Relaxed structures: Pm-3m FeNi3(111) on Pmmn TaNi3(100)

2 cells of FeNi3(111) on 2 of TaNi3(100), with [10-1] along [010]; the film is strained by +4.7% and +1.8% in the plane and −3.5% along its normal. The learned potential PET-MAD placed the film on the substrate, for up to three pairs of terminations. DFT then relaxed up to 6 Å on each side of the interface, with the rest of the substrate held and the rest of the film rigid, and the same atoms of each slab alone.

The interface (12 Fe, 72 Ni and 12 Ta atoms), relaxed in r2SCAN+rVV10:
96
Lattice="0 5.0429 0 -8.9857 0 0 0 0 35.84" pbc="T T F"
Ni -7.466 1.3 6.817
Ni -2.973 1.3 6.817
Ni -5.258 2.522 6.807
Ni -0.765 2.522 6.807
Ni -7.465 3.746 6.815
Ni -2.973 3.746 6.815
Ta -5.178 0.001 6.876
Ta -0.685 0.001 6.876
Ni -8.197 0.001 8.875
Ni -3.704 0.001 8.875
Ni -6.022 1.256 8.884
Ni -1.529 1.256 8.884
Ta -8.311 2.523 8.866
Ta -3.818 2.523 8.866
Ni -6.023 3.787 8.883
Ni -1.53 3.787 8.883
Ta -5.172 0.001 10.979
Ta -0.679 0.001 10.979
Ni -7.451 1.257 10.971
Ni -2.958 1.257 10.971
Ni -5.305 2.522 10.975
Ni -0.812 2.522 10.975
Ni -7.451 3.786 10.97
Ni -2.958 3.786 10.97
Ni -8.168 0 13.066
Ni -3.676 0 13.063
Ni -6.037 1.266 13.061
Ni -1.54 1.269 13.063
Ta -8.316 2.521 13.076
Ta -3.824 2.521 13.063
Ni -6.037 3.776 13.061
Ni -1.54 3.773 13.063
Ni -2.958 1.244 15.149
Ni -5.331 2.521 15.138
Ni -2.958 3.797 15.149
Ta -5.181 5.042 15.147
Ta -0.69 5.042 15.136
Ni -7.463 1.246 15.162
Ni -0.83 2.521 15.175
Ni -7.463 3.796 15.162
Ta -3.828 2.52 17.138
Ni -6.029 1.237 17.241
Ta -8.282 2.52 17.217
Ni -6.029 3.804 17.241
Ni -8.255 5.042 17.248
Ni -1.539 1.235 17.269
Ni -1.539 3.805 17.269
Ni -3.745 5.042 17.25
Ni -4.525 1.246 19.274
Ni -0.058 1.215 19.279
Ni -6.735 2.52 19.302
Ni -4.525 3.794 19.274
Ni -0.058 3.826 19.279
Fe -6.752 5.042 19.265
Ni -2.268 5.042 19.286
Fe -2.205 2.52 19.359
Fe -8.258 2.52 21.224
Fe -3.754 5.042 21.243
Ni -6.008 1.262 21.275
Ni -1.514 1.252 21.289
Ni -3.772 2.52 21.263
Ni -6.008 3.779 21.275
Ni -1.514 3.788 21.289
Ni -8.239 5.042 21.274
Ni -7.488 1.263 23.247
Ni -7.488 3.777 23.247
Ni -5.236 5.042 23.246
Ni -2.997 1.261 23.251
Fe -5.245 2.52 23.255
Ni -0.745 2.52 23.252
Ni -2.997 3.779 23.251
Fe -0.739 5.042 23.259
Ni -8.964 1.259 25.24
Ni -4.471 1.259 25.24
Ni -6.717 2.52 25.24
Fe -2.224 2.52 25.24
Ni -8.964 3.781 25.24
Ni -4.471 3.781 25.24
Fe -6.717 5.042 25.24
Ni -2.224 5.042 25.24
Ni -5.968 1.259 27.192
Ni -1.476 1.259 27.192
Fe -8.215 2.52 27.192
Ni -3.722 2.52 27.192
Ni -5.968 3.781 27.192
Ni -1.476 3.781 27.192
Ni -8.215 5.042 27.192
Fe -3.722 5.042 27.192
Ni -7.466 1.259 29.144
Ni -2.973 1.259 29.144
Fe -5.22 2.52 29.144
Ni -0.727 2.52 29.144
Ni -7.466 3.781 29.144
Ni -2.973 3.781 29.144
Ni -5.22 5.042 29.144
Fe -0.727 5.042 29.144

The strained slab of Pm-3m FeNi3(111) alone (12 Fe and 36 Ni atoms), relaxed in r2SCAN+rVV10:
48
Lattice="0 5.0429 0 -8.9857 0 0 0 0 23.04" pbc="T T F"
Ni -4.539 1.251 6.593
Ni -0.046 1.267 6.593
Ni -6.81 2.52 6.595
Fe -2.3 2.52 6.579
Ni -4.539 3.788 6.593
Ni -0.046 3.772 6.593
Fe -6.792 5.041 6.579
Ni -2.317 5.041 6.595
Ni -6.031 1.258 8.535
Ni -1.538 1.26 8.535
Fe -8.278 2.52 8.499
Ni -3.78 2.52 8.535
Ni -6.031 3.782 8.535
Ni -1.538 3.779 8.535
Ni -8.273 5.041 8.535
Fe -3.785 5.041 8.499
Ni -7.521 1.26 10.51
Ni -3.028 1.258 10.51
Fe -5.274 2.52 10.512
Ni -0.781 2.52 10.51
Ni -7.521 3.779 10.51
Ni -3.028 3.782 10.51
Ni -5.274 5.041 10.51
Fe -0.781 5.041 10.512
Ni -4.519 1.259 12.496
Ni -0.026 1.259 12.496
Ni -6.765 2.52 12.496
Fe -2.272 2.52 12.496
Ni -4.519 3.78 12.496
Ni -0.026 3.78 12.496
Fe -6.765 5.041 12.496
Ni -2.272 5.041 12.496
Ni -6.016 1.259 14.448
Ni -1.524 1.259 14.448
Fe -8.263 2.52 14.448
Ni -3.77 2.52 14.448
Ni -6.016 3.78 14.448
Ni -1.524 3.78 14.448
Ni -8.263 5.041 14.448
Fe -3.77 5.041 14.448
Ni -7.514 1.259 16.4
Ni -3.021 1.259 16.4
Fe -5.268 2.52 16.4
Ni -0.775 2.52 16.4
Ni -7.514 3.78 16.4
Ni -3.021 3.78 16.4
Ni -5.268 5.041 16.4
Fe -0.775 5.041 16.4
